Relaxed structures from a DFT study of interstitial H near the interface of amorphous HfO2 on amorphous InGaZnO4

They can include metastable forms and reference structures, such as a clean host or a free molecule. Learned potentials proposed many of the starting structures, and made any amorphous part.

A periodic cell (Ga20HHf40In20O160Zn20, charge +1), relaxed in r2SCAN:
261
Lattice="11 0 0 0 11 0 0 0 26.3517" pbc="T T T"
O 7.862 1.061 0.068
O 6.054 8.418 0.103
In 1.733 9.332 0.215
O 4.394 5.723 0.45
O 5.186 0.101 0.463
Ga 0.895 4.364 0.707
O 3.441 8.284 0.679
In 9.536 2.187 0.868
O 10.403 5.625 0.901
Zn 5.249 2.031 0.985
O 0.222 7.99 1.114
O 7.632 9.786 1.538
Zn 7.002 7.553 1.592
O 7.21 5.472 1.661
In 4.842 9.588 1.821
In 9.71 9.6 1.84
O 0.762 10.321 1.84
In 1.903 1.066 1.894
O 0.779 2.872 1.982
O 1.859 5.389 1.99
Zn 7.282 0.619 2.063
O 3.676 2.175 2.189
Ga 9.014 5.537 2.239
In 3.645 6.628 2.208
O 8.806 7.48 2.314
O 6.606 2.444 2.402
Ga 0.659 6.791 2.463
O 9.268 0.876 2.619
O 9.229 3.686 2.64
Zn 6.158 4.262 2.755
O 5.375 7.768 2.787
O 3.213 10.471 2.848
Zn 2.948 3.795 2.874
O 1.986 7.846 3.149
O 5.858 10.881 3.387
O 4.526 4.883 3.458
Ga 1.607 9.645 3.555
Zn 4.254 0.977 3.708
O 10.477 5.953 3.65
Zn 8.118 2.515 3.845
In 0.117 3.867 3.774
O 10.345 9.329 3.916
O 1.233 0.656 4.087
O 7.697 6.01 4.547
In 9.14 7.641 4.501
In 10.194 0.419 4.563
O 2.007 4.002 4.584
In 5.814 7.2 4.745
Ga 6.848 10.401 4.828
O 3.692 6.805 4.933
O 7.304 8.675 5.007
O 8.177 0.699 5.213
O 10.213 2.656 5.181
O 6.858 3.267 5.167
O 3.759 1.777 5.396
O 2.034 9.458 5.429
In 3.679 4.781 5.528
Ga 7.299 4.86 5.922
In 2.031 0.657 6.069
Zn 5.442 2.194 6.091
Ga 2.958 8.01 6.05
O 5.973 0.116 6.31
O 5.66 5.644 6.327
O 9.939 7.552 6.463
O 10.953 10.792 6.483
O 4.709 8.498 6.682
Zn 0.394 8.854 6.738
Ga 10.675 3.031 6.915
Ga 7.74 1.011 7.056
O 0.159 4.738 7.383
O 1.819 7.421 7.361
Ga 4.861 10.172 7.434
O 8.309 5.109 7.502
Ga 9.942 6.095 7.522
O 1.021 1.927 7.612
O 3.366 4.536 7.581
O 6.465 2.245 7.749
O 9.19 2.219 7.745
Zn 5.257 6.948 7.709
O 3.133 10.758 7.7
O 8.452 10.61 8.036
Zn 1.815 5.617 8.092
H 7.639 6.659 8.183
In 10.395 0.402 8.428
O 7.053 7.317 8.607
O 0.59 9.536 8.811
In 7.814 3.467 8.94
O 5.731 10.398 9.015
Zn 2.015 2.263 9.186
Ga 2.369 10.007 9.235
Ga 4.213 4.51 9.298
O 4.503 6.439 9.342
O 10.254 6.685 9.298
In 7.546 9.27 9.282
Zn 5.505 1.383 9.445
O 3.927 2.666 9.568
O 6.109 4.491 10.002
O 3.604 8.89 9.996
O 2.379 5.388 10.105
Ga 10.89 8.342 10.051
O 2.133 0.457 10.291
O 7.166 1.973 10.31
O 10.085 0.911 10.393
O 9.056 3.957 10.575
Ga 3.102 7.137 10.588
O 9.248 9.02 10.568
In 6.268 6.567 10.664
Ga 9.646 5.685 10.756
O 1.323 2.748 10.953
O 6.435 8.719 11.009
O 1.358 7.897 11.084
Ga 4.88 9.817 11.098
O 5.037 0.642 11.283
In 8.326 0.676 11.395
Zn 0.632 0.591 11.566
In 3.376 1.82 11.585
Ga 1.687 4.401 11.64
O 8.187 6.453 11.552
Zn 6.742 3.324 11.731
O 0 5.232 11.904
O 4.481 6.741 11.923
O 3.479 3.908 12.137
In 9.879 3.236 12.457
O 0.208 9.917 12.544
In 8.609 8.444 12.553
O 4.231 9.411 12.79
O 7.93 2.173 12.908
Ga 4.418 5.215 12.925
Ga 1.031 8.317 12.977
O 7.995 10.475 13
O 6.167 4.548 13.122
O 10.761 1.534 13.18
O 2.614 0.989 13.321
O 1.998 6.681 13.448
O 10.37 7.47 13.38
Zn 5.516 8.276 13.531
O 1.143 3.896 13.583
Zn 7.758 5.774 13.731
O 7.207 7.597 13.784
O 9.375 4.6 13.98
Zn 10.287 10.709 13.98
Hf 0.214 5.712 14.142
Zn 3.272 10.312 14.165
Hf 1.415 2.105 14.476
Hf 7.399 0.96 14.628
O 4.243 5.505 14.745
O 1.836 8.856 14.724
O 5.634 2.253 15.059
Hf 2.974 7.136 15.275
O 4.702 8.212 15.336
Hf 5.662 4.227 15.417
O 8.953 10.874 15.372
O 0.652 0.31 15.51
O 8.4 2.347 15.729
O 7.338 5.191 15.669
O 6.072 10.822 15.722
O 2.86 2.614 15.84
O 1.633 5.653 15.827
O 0.059 2.788 15.917
O 10.182 6.005 15.916
O 3.329 10.732 16.061
Hf 9.18 4.254 16.207
Hf 4.511 1.258 16.526
Hf 9.977 1.153 16.575
Hf 1.294 9.734 16.724
Hf 5.836 9.038 16.795
O 7.511 8.043 16.92
O 2.389 7.856 17.131
O 10.794 8.255 17.127
O 5.372 4.272 17.34
Hf 1.758 3.352 17.484
Hf 0.586 6.407 17.452
O 10.877 4.331 17.652
O 10.473 10.601 17.815
O 5.084 7.403 17.917
O 5.842 1.466 18.03
O 8.299 4.614 17.966
Hf 9.033 8.751 18.138
Hf 6.742 6.106 18.16
O 9.323 1.983 18.3
O 3.461 2.276 18.258
O 2.237 10.261 18.354
O 5.09 9.923 18.527
O 7.948 10.399 18.548
O 2.106 5.143 18.552
O 1.018 1.976 18.654
Hf 3.537 8.496 19.018
Hf 5.206 3.208 19.155
O 8.113 7.183 19.2
Hf 9.823 3.782 19.313
O 10.582 6.124 19.321
Hf 9.666 0.42 19.642
Hf 6.305 0.251 19.747
Hf 2.552 0.84 19.682
O 5.839 5.284 19.704
O 1.659 7.769 19.684
O 9.975 8.938 19.971
O 6.836 2.497 20.157
O 4.552 1.275 20.368
Hf 1.384 5.765 20.378
O 0.509 0.171 20.611
O 8.635 4.783 20.554
O 2.99 9.923 20.613
O 0.425 4.031 20.721
O 4.26 7.593 20.659
O 9.686 2.202 20.762
O 4.154 3.832 20.789
O 8.104 0.171 20.916
Hf 9.258 6.7 20.918
Hf 0.792 9.122 21.038
O 2.266 1.996 21.378
O 5.979 9.928 21.441
Hf 4.673 5.719 21.592
Hf 7.518 3.54 21.729
O 0.164 7.027 21.75
Hf 0.378 2.234 21.868
O 7.894 7.837 21.852
O 2.548 5.931 21.99
Hf 4.117 2.335 22.318
O 6.516 5.21 22.285
Hf 4.178 9.225 22.253
Hf 7.894 9.786 22.392
O 2.079 8.689 22.602
O 10.065 9.559 22.566
O 4.024 0.224 22.834
O 6.151 2.417 22.872
O 8.967 5.676 22.874
O 5.09 7.396 23.093
O 4.156 4.293 23.213
O 8.695 2.917 23.254
O 0.612 0.819 23.45
O 0.401 3.402 23.512
Hf 1.535 6.964 23.454
Hf 7.249 6.736 23.554
O 8.512 0.131 24.013
O 7.264 8.768 24.118
O 3.258 2.121 24.288
Hf 9.702 4.423 24.334
Hf 10.395 10.429 24.366
O 3.948 9.27 24.515
O 6.118 0.306 24.559
Hf 7.299 2 24.576
O 0.096 6.028 24.606
O 2.955 6.345 24.71
Hf 4.121 0.247 24.86
O 5.887 5.843 24.878
O 0.607 8.637 24.878
Hf 1.206 2.075 24.997
Hf 4.025 4.358 25.181
O 8.479 6.349 25.282
Hf 4.58 7.428 25.318
O 8.266 3.594 25.627
O 5.585 3.062 25.718
Hf 7.267 10.033 25.787
O 10.787 0.828 25.915
O 10.763 3.37 25.921
Hf 10.155 7.285 25.868
O 9.302 9.266 25.909
O 2.281 3.695 26.01
O 2.379 0.399 26.109
Zn 6.929 4.89 26.198

A periodic cell (Ga20HHf40In20O160Zn20, charge +1), relaxed in r2SCAN:
261
Lattice="11 0 0 0 11 0 0 0 26.3517" pbc="T T T"
O 7.869 1.037 0.055
O 6.046 8.4 0.104
In 1.739 9.317 0.221
O 4.39 5.708 0.441
O 5.197 0.082 0.46
Ga 0.902 4.343 0.718
O 3.441 8.262 0.684
In 9.524 2.167 0.853
O 10.418 5.603 0.887
Zn 5.251 2.016 0.98
O 0.21 7.985 1.125
Zn 6.949 7.432 1.532
O 7.639 9.774 1.537
O 7.172 5.38 1.669
In 4.869 9.556 1.81
In 9.717 9.611 1.813
In 1.91 1.057 1.882
O 0.774 10.302 1.866
O 0.81 2.869 2.006
O 1.85 5.384 2.004
Zn 7.279 0.591 2.062
O 3.686 2.163 2.193
Ga 8.997 5.48 2.156
In 3.648 6.597 2.208
O 8.768 7.415 2.205
O 6.631 2.406 2.367
Ga 0.661 6.791 2.471
O 9.277 0.871 2.629
O 9.247 3.666 2.624
O 5.383 7.736 2.79
O 3.241 10.469 2.822
Zn 2.932 3.766 2.902
Zn 6.162 4.188 2.871
O 1.991 7.843 3.151
O 5.865 10.839 3.398
O 4.504 4.863 3.475
Ga 1.683 9.645 3.557
Zn 4.274 0.958 3.699
O 10.456 5.972 3.654
Zn 8.156 2.458 3.834
In 0.099 3.866 3.786
O 10.248 9.289 3.916
O 1.231 0.626 4.096
In 9.068 7.594 4.349
O 7.663 5.99 4.547
In 10.196 0.382 4.572
O 1.979 3.993 4.603
In 5.784 7.175 4.761
Ga 6.851 10.366 4.841
O 3.678 6.801 4.932
O 6.79 3.254 5.04
O 7.311 8.635 5.061
O 8.178 0.664 5.227
O 10.171 2.654 5.182
O 3.757 1.77 5.375
O 2.096 9.469 5.426
In 3.646 4.785 5.554
Ga 7.249 4.798 5.89
In 2.037 0.683 6.077
Zn 5.448 2.153 6.068
Ga 2.99 8.001 6.079
O 5.965 0.076 6.313
O 5.634 5.597 6.33
O 10.962 10.761 6.494
O 9.701 7.613 6.6
O 4.726 8.459 6.721
Zn 0.489 8.902 6.796
Ga 10.602 3.072 6.926
H 8.948 8.167 6.883
Ga 7.732 0.95 7.081
O 1.715 7.412 7.269
O 0.023 4.818 7.382
O 8.289 4.879 7.421
Ga 4.856 10.141 7.46
O 0.985 1.967 7.588
O 3.253 4.526 7.581
O 6.464 2.218 7.715
Ga 9.68 6.054 7.711
Zn 5.574 6.971 7.73
O 3.124 10.747 7.702
O 9.179 2.159 7.766
O 8.476 10.52 8.004
Zn 1.714 5.627 8.088
In 10.388 0.408 8.443
O 7.244 7.31 8.65
O 0.587 9.539 8.843
In 7.774 3.438 8.953
O 5.734 10.427 9.025
Zn 1.996 2.316 9.161
Ga 4.186 4.55 9.262
O 4.513 6.459 9.253
In 7.521 9.238 9.315
Ga 2.368 10.036 9.264
Zn 5.469 1.393 9.447
O 10.243 6.697 9.365
O 3.913 2.693 9.544
O 6.088 4.482 10.003
O 3.616 8.917 9.992
O 2.375 5.425 10.088
Ga 10.881 8.377 10.124
O 2.106 0.502 10.276
O 7.146 1.948 10.308
O 10.073 0.924 10.404
In 6.321 6.597 10.55
O 9.024 3.977 10.583
Ga 3.142 7.152 10.552
O 9.244 9.053 10.631
Ga 9.609 5.705 10.821
O 1.312 2.794 10.935
O 1.382 7.914 11.088
O 6.434 8.763 11.088
Ga 4.875 9.839 11.128
O 5.001 0.665 11.293
In 8.314 0.66 11.4
Zn 0.626 0.612 11.574
In 3.353 1.862 11.573
Ga 1.686 4.44 11.637
O 8.156 6.455 11.628
Zn 6.738 3.332 11.726
O 10.992 5.244 11.92
O 4.526 6.746 11.87
O 3.471 3.942 12.129
In 9.867 3.238 12.462
In 8.578 8.456 12.597
O 0.241 9.933 12.55
O 4.194 9.4 12.797
O 7.929 2.177 12.9
Ga 4.446 5.238 12.895
Ga 1.047 8.323 12.982
O 7.984 10.494 13.03
O 6.168 4.532 13.141
O 10.765 1.544 13.186
O 2.611 1.008 13.311
O 2.002 6.685 13.448
O 10.376 7.487 13.381
Zn 5.505 8.263 13.504
O 1.147 3.908 13.585
Zn 7.739 5.786 13.731
O 7.197 7.619 13.857
O 9.373 4.608 13.986
Zn 10.306 10.712 13.986
Hf 0.212 5.722 14.146
Zn 3.262 10.329 14.165
Hf 1.422 2.123 14.476
Hf 7.406 0.96 14.632
O 4.247 5.52 14.721
O 1.833 8.857 14.737
O 5.64 2.253 15.061
Hf 2.978 7.137 15.273
O 4.697 8.219 15.332
Hf 5.652 4.23 15.406
O 8.966 10.875 15.377
O 0.662 0.314 15.514
O 8.415 2.349 15.727
O 7.33 5.191 15.679
O 6.081 10.826 15.731
O 2.871 2.624 15.84
O 1.635 5.655 15.829
O 0.071 2.79 15.924
O 10.183 6.01 15.922
O 3.332 10.741 16.061
Hf 9.177 4.259 16.203
Hf 4.518 1.261 16.526
Hf 9.988 1.155 16.577
Hf 1.296 9.734 16.725
Hf 5.839 9.033 16.783
O 7.513 8.038 16.927
O 2.393 7.854 17.137
O 10.798 8.255 17.133
O 5.364 4.267 17.336
Hf 1.761 3.35 17.485
Hf 0.591 6.407 17.453
O 10.88 4.332 17.654
O 10.478 10.601 17.821
O 5.085 7.399 17.912
O 5.848 1.463 18.036
O 8.3 4.61 17.968
Hf 6.745 6.103 18.149
Hf 9.035 8.747 18.139
O 9.325 1.981 18.302
O 3.464 2.269 18.261
O 2.245 10.257 18.355
O 5.096 9.917 18.524
O 2.11 5.138 18.554
O 7.954 10.398 18.554
O 1.021 1.975 18.659
Hf 3.541 8.491 19.011
Hf 5.21 3.207 19.151
O 8.114 7.177 19.199
Hf 9.825 3.78 19.31
O 10.586 6.118 19.323
Hf 9.664 0.42 19.642
Hf 6.306 0.245 19.744
Hf 2.553 0.836 19.681
O 5.84 5.282 19.699
O 1.662 7.762 19.686
O 9.976 8.92 19.976
O 6.838 2.495 20.16
O 4.553 1.266 20.372
Hf 1.387 5.758 20.377
O 0.506 0.164 20.613
O 8.638 4.78 20.554
O 2.99 9.916 20.615
O 0.427 4.025 20.726
O 4.264 7.589 20.658
O 9.685 2.2 20.763
O 4.156 3.824 20.786
O 8.105 0.162 20.92
Hf 9.259 6.696 20.914
Hf 0.795 9.116 21.035
O 2.267 1.987 21.384
O 5.979 9.917 21.444
Hf 4.678 5.712 21.583
Hf 7.527 3.535 21.727
O 0.165 7.016 21.753
Hf 0.377 2.232 21.868
O 7.892 7.822 21.857
O 2.553 5.925 21.988
Hf 4.176 9.214 22.249
Hf 4.121 2.325 22.313
O 6.516 5.2 22.285
Hf 7.889 9.771 22.389
O 2.076 8.681 22.605
O 10.068 9.543 22.569
O 4.023 0.214 22.837
O 6.158 2.408 22.873
O 8.966 5.658 22.879
O 5.085 7.384 23.097
O 4.155 4.279 23.206
O 8.708 2.905 23.252
Hf 1.53 6.954 23.447
O 0.611 0.81 23.453
O 0.406 3.393 23.521
Hf 7.253 6.718 23.564
O 8.516 0.123 24.005
O 7.268 8.754 24.122
O 3.264 2.115 24.295
Hf 9.701 4.416 24.341
Hf 10.4 10.413 24.359
O 3.945 9.258 24.52
O 6.121 0.289 24.552
Hf 7.318 1.972 24.557
O 0.095 6.021 24.607
O 2.949 6.323 24.707
Hf 4.125 0.234 24.858
O 5.891 5.828 24.882
O 0.609 8.628 24.886
Hf 1.206 2.061 24.998
Hf 4.008 4.341 25.169
O 8.483 6.337 25.288
Hf 4.572 7.407 25.307
O 8.267 3.571 25.627
O 5.583 3.059 25.722
Hf 7.266 10.017 25.787
O 10.794 0.805 25.926
O 10.766 3.348 25.931
Hf 10.151 7.275 25.871
O 9.304 9.261 25.906
O 2.279 3.677 26.016
O 2.384 0.385 26.114
Zn 6.849 4.786 26.213

A periodic cell (Ga20HHf40In20O160Zn20, charge -1), relaxed in r2SCAN:
261
Lattice="11 0 0 0 11 0 0 0 26.3517" pbc="T T T"
O 7.914 1.119 0.07
O 6.072 8.428 0.08
In 1.722 9.343 0.231
O 4.35 5.789 0.368
O 5.214 0.142 0.474
O 3.454 8.328 0.642
Ga 0.839 4.351 0.702
O 10.34 5.596 0.837
In 9.637 2.107 0.95
Zn 5.264 2.068 1.061
O 0.215 7.962 1.113
O 7.622 9.821 1.522
O 7.198 5.423 1.631
Zn 6.969 7.484 1.573
In 4.88 9.615 1.818
O 0.741 10.301 1.824
In 1.917 1.031 1.941
In 9.69 9.554 1.871
O 0.769 2.82 1.961
O 1.805 5.383 1.951
Zn 7.295 0.643 2.091
Ga 8.995 5.497 2.221
In 3.619 6.678 2.157
O 3.686 2.156 2.251
O 8.784 7.459 2.272
O 6.675 2.484 2.483
Ga 0.645 6.783 2.478
O 9.279 0.812 2.643
O 9.303 3.652 2.62
O 5.376 7.808 2.764
O 3.213 10.431 2.832
Zn 2.979 3.829 2.856
Zn 6.136 4.297 2.88
O 1.986 7.838 3.117
O 4.458 5.045 3.226
O 5.855 10.91 3.402
O 10.457 5.923 3.63
Ga 1.613 9.614 3.589
Zn 4.21 0.926 3.779
In 0.189 3.852 3.815
Zn 8.136 2.579 3.87
O 10.297 9.265 3.926
O 1.203 0.518 4.081
O 7.589 5.952 4.415
In 9.081 7.567 4.503
In 10.164 0.364 4.593
O 2.102 4.035 4.577
In 5.791 7.246 4.748
Ga 6.828 10.428 4.856
O 3.686 6.798 4.959
O 7.307 8.702 4.98
O 8.133 0.772 5.214
O 10.48 2.52 5.213
O 5.712 3.588 5.155
H 8.207 3.485 5.271
O 3.615 1.486 5.485
In 3.89 4.752 5.495
O 2.001 9.355 5.466
Ga 7.168 4.714 5.796
In 1.91 0.525 6.135
Ga 2.989 7.954 6.149
Zn 5.18 2.11 6.28
O 5.98 0.086 6.375
O 5.763 5.844 6.362
O 9.896 7.474 6.454
O 10.889 10.701 6.509
O 4.716 8.516 6.73
Zn 0.364 8.75 6.756
Ga 10.657 3.028 6.96
Ga 7.707 1.012 7.084
O 0.049 4.751 7.44
O 8.246 4.935 7.413
O 1.808 7.412 7.441
Ga 4.828 10.168 7.498
O 3.356 4.497 7.55
Ga 9.703 6.069 7.586
O 0.961 1.866 7.701
O 6.443 2.26 7.729
O 9.174 2.186 7.751
Zn 5.585 7.072 7.779
O 3.091 10.716 7.766
Zn 1.771 5.555 7.988
O 8.419 10.63 8.088
In 10.365 0.394 8.462
O 7.216 7.322 8.765
In 7.786 3.505 8.908
O 0.57 9.547 8.855
O 5.7 10.426 9.085
Zn 2.04 2.236 9.203
Ga 4.204 4.55 9.251
O 4.516 6.465 9.277
O 10.22 6.676 9.326
In 7.542 9.243 9.306
Ga 2.346 9.982 9.304
Zn 5.503 1.405 9.476
O 3.934 2.679 9.576
O 6.083 4.49 10.037
O 3.629 8.901 10.035
O 2.413 5.378 10.11
Ga 10.875 8.32 10.061
O 7.182 1.987 10.278
O 2.175 0.451 10.354
O 10.081 0.95 10.433
Ga 3.145 7.13 10.531
O 8.99 3.983 10.613
In 6.321 6.61 10.579
O 9.273 9.053 10.625
Ga 9.615 5.704 10.785
O 1.34 2.748 10.98
O 1.374 7.898 11.068
O 6.479 8.804 11.142
Ga 4.901 9.863 11.115
O 5.089 0.687 11.363
In 8.293 0.675 11.374
Zn 0.641 0.631 11.575
In 3.408 1.847 11.607
Ga 1.706 4.417 11.632
O 8.175 6.444 11.649
Zn 6.778 3.376 11.695
O 10.999 5.228 11.903
O 4.537 6.756 11.899
O 3.483 3.918 12.184
In 9.871 3.243 12.447
In 8.569 8.461 12.561
O 0.294 9.971 12.583
O 4.203 9.422 12.791
O 7.923 2.189 12.898
Ga 4.462 5.234 12.896
Ga 1.056 8.34 12.954
O 8.086 10.524 13.043
O 10.77 1.57 13.218
O 6.189 4.544 13.157
O 2.657 1.031 13.359
O 2.01 6.712 13.448
O 10.387 7.501 13.362
Zn 5.505 8.257 13.468
O 1.162 3.933 13.597
Zn 7.762 5.81 13.712
O 7.207 7.643 13.861
O 9.387 4.618 13.987
Zn 10.261 10.727 13.956
Hf 0.223 5.742 14.124
Zn 3.277 10.332 14.167
Hf 1.43 2.141 14.468
Hf 7.424 0.993 14.625
O 4.259 5.534 14.726
O 1.846 8.873 14.746
O 5.657 2.278 15.069
Hf 2.988 7.157 15.266
O 4.709 8.236 15.318
Hf 5.678 4.257 15.395
O 8.967 10.898 15.4
O 0.678 0.339 15.521
O 8.434 2.379 15.715
O 7.348 5.229 15.681
O 6.092 10.855 15.723
O 2.883 2.64 15.849
O 1.65 5.674 15.828
O 0.093 2.818 15.934
O 10.2 6.039 15.909
O 3.359 10.751 16.07
Hf 9.198 4.287 16.19
Hf 4.528 1.287 16.526
Hf 10.007 1.177 16.569
Hf 1.314 9.761 16.714
Hf 5.843 9.062 16.763
O 7.521 8.072 16.913
O 2.406 7.875 17.138
O 10.807 8.286 17.12
O 5.386 4.297 17.331
Hf 0.603 6.439 17.439
Hf 1.773 3.38 17.477
O 10.893 4.366 17.65
O 10.492 10.627 17.816
O 5.097 7.429 17.902
O 5.863 1.498 18.035
O 8.313 4.629 17.953
Hf 6.752 6.126 18.129
Hf 9.043 8.779 18.124
O 9.33 1.997 18.29
O 3.477 2.303 18.265
O 2.254 10.293 18.353
O 5.111 9.948 18.513
O 7.961 10.425 18.547
O 2.12 5.171 18.551
O 1.031 2.013 18.659
Hf 3.554 8.527 19.006
Hf 5.228 3.243 19.153
O 8.125 7.205 19.183
Hf 9.837 3.788 19.294
O 10.595 6.167 19.305
Hf 9.683 0.435 19.637
Hf 6.32 0.276 19.74
Hf 2.566 0.871 19.684
O 5.845 5.319 19.682
O 1.672 7.803 19.683
O 9.981 8.981 19.959
O 6.852 2.54 20.172
O 4.571 1.302 20.37
Hf 1.388 5.794 20.366
O 8.64 4.796 20.514
O 0.531 0.192 20.604
O 4.271 7.621 20.643
O 3.013 9.957 20.609
O 9.721 2.215 20.735
O 0.423 4.067 20.724
O 4.167 3.858 20.782
O 8.116 0.199 20.913
Hf 9.262 6.703 20.894
Hf 0.8 9.15 21.028
O 2.278 2.025 21.387
O 5.996 9.945 21.43
Hf 4.675 5.75 21.58
Hf 7.552 3.58 21.741
O 0.158 7.051 21.736
O 7.923 7.851 21.845
Hf 0.385 2.265 21.879
O 2.552 5.965 21.972
Hf 4.138 2.366 22.321
O 6.516 5.239 22.263
Hf 4.191 9.262 22.252
Hf 7.913 9.797 22.381
O 2.082 8.723 22.591
O 10.081 9.577 22.554
O 4.059 0.264 22.836
O 8.951 5.634 22.834
O 6.185 2.466 22.894
O 5.095 7.424 23.071
O 8.787 2.872 23.193
O 4.156 4.316 23.204
O 0.62 0.833 23.445
Hf 1.524 6.997 23.441
O 0.444 3.423 23.52
Hf 7.253 6.753 23.552
O 8.535 0.149 24.005
O 7.26 8.804 24.096
O 3.27 2.145 24.29
Hf 9.705 4.435 24.314
Hf 10.415 10.426 24.367
Hf 7.385 1.991 24.543
O 3.974 9.311 24.49
O 6.143 0.343 24.574
O 0.093 6.041 24.581
O 2.949 6.383 24.663
Hf 4.145 0.28 24.875
O 5.894 5.873 24.855
O 0.616 8.646 24.873
Hf 1.218 2.072 25.004
Hf 3.984 4.388 25.177
O 8.483 6.419 25.222
Hf 4.587 7.451 25.295
O 8.185 3.679 25.47
O 5.527 3.124 25.805
Hf 7.283 10.05 25.793
O 10.825 0.791 25.91
O 10.713 3.325 25.912
Hf 10.15 7.286 25.861
O 9.306 9.277 25.898
O 2.236 3.724 25.989
O 2.406 0.417 26.115
Zn 6.809 4.82 26.212
